Relaxed structures: Im-3m Ta(110) on R-3m RbDyO2(0001)

11 cells of Ta(110) on 8 of RbDyO2(0001), with [3-3-1] along [1-210]; the film is strained by +2.6% and −3.8% in the plane and +0.6% along its normal. The learned potential PET-MAD placed the film on the substrate, for up to three pairs of terminations. DFT then relaxed up to 6 Å on each side of the interface, with the rest of the substrate held and the rest of the film rigid, and the same atoms of each slab alone.

The interface (Dy24O48Rb24Ta55), relaxed in r2SCAN+rVV10:
151
Lattice="-6.9329 0 0 0 -12.0081 0 0 0 46.08" pbc="T T F"
Rb -5.33 -9.084 7.049
Rb -0.13 -6.082 7.049
Rb -1.863 -3.079 7.049
Rb -3.597 -0.077 7.049
O -3.535 -10.044 8.884
O -5.268 -7.042 8.884
O -0.069 -4.04 8.884
O -1.802 -1.038 8.884
O -6.892 -9.98 8.995
O -1.693 -6.978 8.995
O -3.426 -3.976 8.995
O -5.159 -0.974 8.995
Dy -1.727 -11.001 9.979
Dy -3.46 -7.999 9.979
Dy -5.193 -4.997 9.979
Dy -6.926 -1.995 9.979
Dy -5.216 -11.014 10.126
Dy -0.016 -8.012 10.126
Dy -1.749 -5.01 10.126
Dy -3.482 -2.008 10.126
O -3.446 -11.993 11.247
O -5.179 -8.991 11.247
O -1.773 -9.027 11.195
O -6.912 -5.989 11.247
O -3.506 -6.024 11.195
O -5.239 -3.023 11.195
O -1.713 -2.987 11.247
O -0.04 -0.021 11.195
Rb -3.466 -10.007 13.293
Rb 0 -10.007 13.293
Rb -5.2 -7.005 13.293
Rb -1.733 -7.005 13.293
Rb -3.466 -4.003 13.293
Rb 0 -4.003 13.293
Rb -5.2 -1.001 13.293
Rb -1.733 -1.001 13.293
O -5.2 -11.007 15.387
O -1.733 -11.007 15.387
O -3.466 -8.005 15.387
O 0 -8.005 15.387
O -5.2 -5.003 15.387
O -1.733 -5.003 15.387
O -3.466 -2.001 15.387
O 0 -2.001 15.387
Dy -5.2 -9.006 16.532
Dy -1.733 -9.006 16.532
Dy -3.466 -6.004 16.532
Dy 0 -6.004 16.532
Dy -5.2 -3.002 16.532
Dy -1.733 -3.002 16.532
Dy -3.466 0 16.532
Dy 0 0 16.532
O -3.466 -10.007 17.676
O 0 -10.007 17.676
O -5.2 -7.005 17.676
O -1.733 -7.005 17.676
O -3.466 -4.003 17.676
O 0 -4.003 17.676
O -5.2 -1.001 17.676
O -1.733 -1.001 17.676
Rb -5.2 -11.007 19.77
Rb -1.733 -11.007 19.77
Rb -3.466 -8.005 19.77
Rb 0 -8.005 19.77
Rb -5.2 -5.003 19.77
Rb -1.733 -5.003 19.77
Rb -3.466 -2.001 19.77
Rb 0 -2.001 19.77
O -5.228 -9.023 21.807
O -0.028 -6.02 21.807
O -1.76 -3.018 21.806
O -3.494 -0.016 21.807
O -6.899 -11.988 21.866
O -1.698 -8.987 21.867
O -3.431 -5.985 21.865
O -5.165 -2.982 21.865
Dy -3.46 -10.004 22.934
Dy -5.193 -7.002 22.933
Dy -6.926 -4 22.933
Dy -1.727 -0.998 22.934
Dy -0.012 -10.014 23.084
Dy -1.744 -7.012 23.083
Dy -3.477 -4.01 23.082
Dy -5.211 -1.008 23.081
O -1.786 -11.04 24.033
O -3.518 -8.036 24.031
O -5.25 -5.034 24.03
O -0.051 -2.033 24.031
O -5.135 -10.972 24.135
O -6.867 -7.968 24.136
O -1.668 -4.966 24.135
O -3.402 -1.966 24.134
Rb -3.361 -11.95 26.042
Rb -5.086 -8.943 26.04
Rb -6.818 -5.936 26.041
Rb -1.618 -2.934 26.044
Ta -4.287 -3.866 29.848
Ta -6.175 -1.684 29.848
Ta -1.132 -11.509 29.857
Ta -5.547 -10.41 29.874
Ta -3.024 -9.325 29.866
Ta -0.506 -8.227 29.86
Ta -4.917 -7.139 29.877
Ta -2.397 -6.046 29.852
Ta -6.809 -4.955 29.88
Ta -1.766 -2.771 29.886
Ta -3.657 -0.585 29.881
Ta -3.341 -10.958 32.14
Ta -0.82 -9.868 32.137
Ta -5.232 -8.777 32.14
Ta -2.711 -7.683 32.136
Ta -0.191 -6.595 32.139
Ta -4.602 -5.498 32.137
Ta -2.082 -4.413 32.138
Ta -6.492 -3.315 32.138
Ta -3.972 -2.229 32.137
Ta -1.45 -1.132 32.138
Ta -5.863 -0.045 32.137
Ta -1.137 -11.505 34.466
Ta -5.549 -10.413 34.466
Ta -3.028 -9.321 34.466
Ta -0.507 -8.23 34.466
Ta -4.919 -7.138 34.466
Ta -2.398 -6.046 34.466
Ta -6.809 -4.955 34.466
Ta -4.288 -3.863 34.466
Ta -1.767 -2.772 34.466
Ta -6.179 -1.68 34.466
Ta -3.658 -0.588 34.466
Ta -3.34 -10.958 36.837
Ta -0.819 -9.866 36.837
Ta -5.231 -8.774 36.837
Ta -2.71 -7.683 36.837
Ta -0.189 -6.591 36.837
Ta -4.601 -5.5 36.837
Ta -2.079 -4.408 36.837
Ta -6.491 -3.316 36.837
Ta -3.97 -2.225 36.837
Ta -1.449 -1.133 36.837
Ta -5.861 -0.041 36.837
Ta -1.128 -11.503 39.056
Ta -5.54 -10.412 39.056
Ta -3.019 -9.32 39.056
Ta -0.498 -8.228 39.056
Ta -4.91 -7.137 39.056
Ta -2.388 -6.045 39.056
Ta -6.8 -4.953 39.056
Ta -4.279 -3.862 39.056
Ta -1.758 -2.77 39.056
Ta -6.17 -1.678 39.056
Ta -3.649 -0.587 39.056

The strained slab of Im-3m Ta(110) alone (Ta55), relaxed in r2SCAN+rVV10:
55
Lattice="-6.9329 0 0 0 -12.0081 0 0 0 22.4" pbc="T T F"
Ta -1.136 -11.506 6.607
Ta -5.548 -10.415 6.607
Ta -3.026 -9.323 6.607
Ta -0.505 -8.232 6.607
Ta -4.917 -7.14 6.607
Ta -2.396 -6.048 6.607
Ta -6.808 -4.956 6.607
Ta -4.287 -3.865 6.607
Ta -1.766 -2.773 6.607
Ta -6.178 -1.682 6.607
Ta -3.657 -0.59 6.607
Ta -3.342 -10.96 8.87
Ta -0.821 -9.869 8.87
Ta -5.233 -8.777 8.87
Ta -2.712 -7.686 8.87
Ta -0.191 -6.594 8.87
Ta -4.603 -5.502 8.87
Ta -2.082 -4.411 8.87
Ta -6.493 -3.319 8.87
Ta -3.972 -2.227 8.87
Ta -1.451 -1.136 8.87
Ta -5.863 -0.044 8.87
Ta -1.137 -11.506 11.2
Ta -5.549 -10.414 11.2
Ta -3.028 -9.323 11.2
Ta -0.507 -8.231 11.2
Ta -4.918 -7.139 11.2
Ta -2.397 -6.048 11.2
Ta -6.809 -4.956 11.2
Ta -4.288 -3.865 11.2
Ta -1.767 -2.773 11.2
Ta -6.179 -1.681 11.2
Ta -3.658 -0.59 11.2
Ta -3.34 -10.959 13.572
Ta -0.819 -9.868 13.572
Ta -5.231 -8.776 13.572
Ta -2.709 -7.684 13.572
Ta -0.189 -6.593 13.572
Ta -4.6 -5.501 13.572
Ta -2.079 -4.409 13.572
Ta -6.491 -3.318 13.572
Ta -3.97 -2.226 13.572
Ta -1.449 -1.134 13.572
Ta -5.861 -0.043 13.572
Ta -1.128 -11.505 15.79
Ta -5.54 -10.413 15.79
Ta -3.018 -9.321 15.79
Ta -0.497 -8.23 15.79
Ta -4.909 -7.138 15.79
Ta -2.388 -6.046 15.79
Ta -6.8 -4.955 15.79
Ta -4.279 -3.863 15.79
Ta -1.758 -2.772 15.79
Ta -6.17 -1.68 15.79
Ta -3.649 -0.588 15.79
